Ca2MnRh3 (R-3m)

The starting structure is a guess, made by putting other elements into another crystal's structure, and relaxing or resizing it with learned potentials.

Method
VASP relaxed the cell in PBEsol, with PBE PAW potentials (Ca_sv, Mn_pv, Rh_pv), a 500 eV cutoff, Gaussian smearing of 0.1 eV. That geometry also served for r2SCAN (VASP). A copy was also relaxed with the machine-learned potential SevenNet-0.

Computing times, on virtual CPUs of a shared Intel Xeon server
Method | k-points | One run
PBEsol (VASP) | 7×7×7 | not given
r2SCAN (VASP) | 7×7×7 | not given
SevenNet-0 | n/a | under 1 s on 1 CPU
PBEsol+DMFT (w2dynamics) | 10×10×10 | 10 min on 8 CPUs
One run is the wall time to compute the 12-atom cell from scratch, at fixed geometry with those k-points, plus any analysis of its bands, orbitals and charges, which differs between methods. DMFT's k-points and times are for primitive cells, which can have fewer atoms, and one run covers its bands and all the iterations of its loop.

The formation energy's elemental references include antiferromagnetic fcc Mn. The density of states is a broadened average over interpolated bands, and can be 20% or more from the value at the Fermi level itself. Bulk Ca2MnRh3 was computed with one antiparallel order, which can lower its symmetry. At its relaxed geometry under PBEsol, the parallel order ends about 25 meV per magnetic atom higher, and no other order was tried.

Structure
data_Ca2MnRh3
_symmetry_space_group_name_H-M 'R-3m'
_symmetry_Int_Tables_number 166
_cell_length_a 5.432
_cell_length_b 5.432
_cell_length_c 12.108
_cell_angle_alpha 90
_cell_angle_beta 90
_cell_angle_gamma 120
loop_
_atom_site_label
_atom_site_fract_x
_atom_site_fract_y
_atom_site_fract_z
Ca1 0 0 0.375
Mn1 0 0 0
Rh1 0 0.5 0.5

Properties
Property | Method and value
Formation energy (eV/atom) | PBEsol gives −0.306, SevenNet-0 gives −0.373
Volume per atom (Å³) | PBEsol gives 17.19, SevenNet-0 gives 18.36
Bulk modulus (GPa) | SevenNet-0 gives 93
Density of states within 0.4 eV of E_F (states/eV per atom) | PBEsol gives 0.78, r2SCAN gives 0.64

It has no band gap in PBEsol, and the states at the Fermi level are mainly Rh d. Dynamical mean-field theory (PBEsol+DMFT in w2dynamics; U = 6 eV and J = 0.76 eV on Mn d; U = 4.5 eV and J = 0.67 eV on Rh d) describes the paramagnet at 600 K. Such results depend on U and J. The paramagnet is a bad metal, in which d electrons of Mn scatter too strongly to form quasiparticles, so it has no mass enhancement. It has unscreened d moments of up to 3.5 μB.

Stability
At 0 K, SevenNet-0 finds no imaginary vibration in a supercell of 48 atoms.